Relaxed structures: Au(111) on VN(001) (rock salt structure)

The metal film is strained to fit the substrate, and the learned potential PET-MAD placed it. DFT then relaxed the substrate's upper half and the film's two nearest planes, with the rest of the film rigid.

The substrate's slab alone (44 N and 44 V atoms), relaxed in r2SCAN+rVV10:
88
Lattice="2.894 8.682 0 -8.682 5.788 0 0 0 27.104" pbc="T T F"
N -2.883 2.893 5.5
N 0.011 2.893 5.5
N -8.671 5.787 5.5
N -5.777 5.787 5.5
N -2.883 5.787 5.5
N 0.011 5.787 5.5
N -5.777 8.681 5.5
N -2.883 8.681 5.5
N 0.011 8.681 5.5
N -5.777 11.575 5.5
N -2.883 11.575 5.5
V -1.433 1.445 5.735
V -4.327 4.339 5.735
V -1.433 4.339 5.735
V -7.221 7.233 5.735
V -4.327 7.233 5.735
V -1.433 7.233 5.735
V 1.461 7.233 5.735
V -7.221 10.127 5.735
V -4.327 10.127 5.735
V -1.433 10.127 5.735
V -4.327 13.021 5.735
V 0 0 7.63
N -1.447 1.447 7.63
V -2.894 2.894 7.63
V 0 2.894 7.63
N -4.341 4.341 7.63
N -1.447 4.341 7.63
N 1.447 4.341 7.63
V -5.788 5.788 7.63
V -2.894 5.788 7.63
V 0 5.788 7.63
N -7.235 7.235 7.63
N -4.341 7.235 7.63
N -1.447 7.235 7.63
N 1.447 7.235 7.63
V -5.788 8.682 7.63
V -2.894 8.682 7.63
V 0 8.682 7.63
N -4.341 10.129 7.63
N -1.447 10.129 7.63
V -5.788 11.576 7.63
V -2.894 11.576 7.63
N -4.341 13.023 7.63
N -2.919 2.888 9.714
N 0.038 3.001 9.681
N -5.883 5.772 9.698
N -2.794 5.82 9.691
N -0.005 5.793 9.725
N -5.75 8.643 9.706
N -2.968 8.661 9.705
N 0.086 8.775 9.675
N -5.843 11.625 9.69
N -2.829 11.558 9.705
N -5.778 14.443 9.714
V -1.324 1.543 9.817
V -1.479 4.31 9.815
V -4.318 4.457 9.804
V -4.343 7.071 9.786
V -7.324 7.281 9.788
V 1.368 7.285 9.819
V -1.372 7.362 9.81
V -1.455 10.005 9.775
V -7.142 10.138 9.813
V -4.385 10.196 9.803
V -4.332 12.905 9.82
V -0.03 0.058 11.632
V -2.826 2.891 11.625
V -0.053 2.85 11.618
V -5.726 5.75 11.614
V -2.924 5.72 11.616
V -0.029 5.822 11.636
V -2.85 8.622 11.617
V -0.031 8.619 11.61
V -5.794 8.764 11.615
V -5.717 11.561 11.623
V -2.974 11.58 11.618
N 1.436 4.358 11.845
N -4.349 7.215 11.835
N -7.22 7.254 11.836
N -1.45 10.117 11.806
N -1.477 1.428 11.903
N -4.34 4.285 11.881
N -1.433 4.341 11.907
N -1.467 7.206 11.899
N 1.457 7.218 11.87
N -4.314 10.099 11.9
N -4.353 13.059 11.882

The substrate's slab alone (44 N and 44 V atoms), relaxed in r2SCAN+rVV10:
88
Lattice="2.894 8.682 0 -8.682 5.788 0 0 0 27.104" pbc="T T F"
N -2.883 2.893 5.5
N 0.011 2.893 5.5
N -8.671 5.787 5.5
N -5.777 5.787 5.5
N -2.883 5.787 5.5
N 0.011 5.787 5.5
N -5.777 8.681 5.5
N -2.883 8.681 5.5
N 0.011 8.681 5.5
N -5.777 11.575 5.5
N -2.883 11.575 5.5
V -1.433 1.445 5.735
V -4.327 4.339 5.735
V -1.433 4.339 5.735
V -7.221 7.233 5.735
V -4.327 7.233 5.735
V -1.433 7.233 5.735
V 1.461 7.233 5.735
V -7.221 10.127 5.735
V -4.327 10.127 5.735
V -1.433 10.127 5.735
V -4.327 13.021 5.735
V 0 0 7.63
N -1.447 1.447 7.63
V -2.894 2.894 7.63
V 0 2.894 7.63
N -4.341 4.341 7.63
N -1.447 4.341 7.63
N 1.447 4.341 7.63
V -5.788 5.788 7.63
V -2.894 5.788 7.63
V 0 5.788 7.63
N -7.235 7.235 7.63
N -4.341 7.235 7.63
N -1.447 7.235 7.63
N 1.447 7.235 7.63
V -5.788 8.682 7.63
V -2.894 8.682 7.63
V 0 8.682 7.63
N -4.341 10.129 7.63
N -1.447 10.129 7.63
V -5.788 11.576 7.63
V -2.894 11.576 7.63
N -4.341 13.023 7.63
N -2.871 2.893 9.705
N 0.023 2.893 9.705
N -8.659 5.787 9.705
N -5.765 5.787 9.705
N -2.871 5.788 9.705
N 0.021 5.788 9.705
N -5.766 8.682 9.705
N -2.873 8.683 9.705
N 0.021 8.683 9.705
N -5.767 11.577 9.705
N -2.872 11.576 9.705
V -1.419 1.446 9.799
V -4.313 4.34 9.799
V -1.42 4.34 9.799
V -7.207 7.234 9.799
V -4.314 7.235 9.8
V -1.421 7.237 9.799
V 1.472 7.237 9.799
V -7.209 10.13 9.8
V -4.316 10.131 9.799
V -1.421 10.13 9.799
V -4.314 13.023 9.799
V -2.907 2.891 11.625
V -0.013 2.893 11.625
V -5.801 5.787 11.625
V -2.906 5.787 11.625
V -0.011 5.784 11.625
V -5.8 8.678 11.625
V -2.906 8.678 11.625
V -0.011 8.68 11.625
V 2.882 8.678 11.625
V -5.8 11.573 11.625
V -2.905 11.573 11.625
N -1.45 1.444 11.871
N -4.344 4.338 11.871
N -1.45 4.338 11.871
N 1.444 4.338 11.871
N -7.238 7.232 11.871
N -4.344 7.232 11.871
N -1.45 7.232 11.871
N 1.444 7.232 11.871
N -4.344 10.126 11.871
N -1.45 10.126 11.871
N -4.344 13.02 11.871

The strained film alone (48 Au atoms), relaxed in r2SCAN+rVV10:
48
Lattice="2.894 8.682 0 -8.682 5.788 0 0 0 27.104" pbc="T T F"
Au -0.456 2.109 14.281
Au -5.279 3.556 14.281
Au -2.385 4.279 14.281
Au 0.509 5.003 14.281
Au -7.208 5.726 14.281
Au -4.314 6.45 14.281
Au -1.42 7.173 14.281
Au 1.474 7.897 14.281
Au -6.243 8.62 14.281
Au -3.35 9.344 14.281
Au -0.456 10.067 14.281
Au -5.279 11.514 14.281
Au -3.616 3.092 16.572
Au -0.722 3.815 16.572
Au -5.546 5.262 16.572
Au -2.652 5.986 16.572
Au 0.242 6.709 16.572
Au -7.475 7.433 16.572
Au -4.581 8.156 16.572
Au -1.687 8.88 16.572
Au 1.207 9.603 16.572
Au -6.51 10.327 16.572
Au -3.616 11.05 16.572
Au -5.546 13.221 16.572
Au -0.025 0.451 18.836
Au -1.954 2.622 18.836
Au 0.94 3.345 18.836
Au -3.884 4.792 18.836
Au -0.99 5.516 18.836
Au 1.904 6.239 18.836
Au -5.813 6.963 18.836
Au -2.919 7.686 18.836
Au -0.025 8.41 18.836
Au -4.848 9.857 18.836
Au -1.954 10.58 18.836
Au -3.884 12.751 18.836
Au -0.346 2.14 21.203
Au -5.17 3.587 21.203
Au -2.276 4.31 21.203
Au 0.618 5.034 21.203
Au -7.099 5.757 21.203
Au -4.205 6.481 21.203
Au -1.311 7.204 21.203
Au 1.583 7.928 21.203
Au -6.135 8.651 21.203
Au -3.24 9.375 21.203
Au -0.347 10.098 21.203
Au -5.17 11.545 21.203
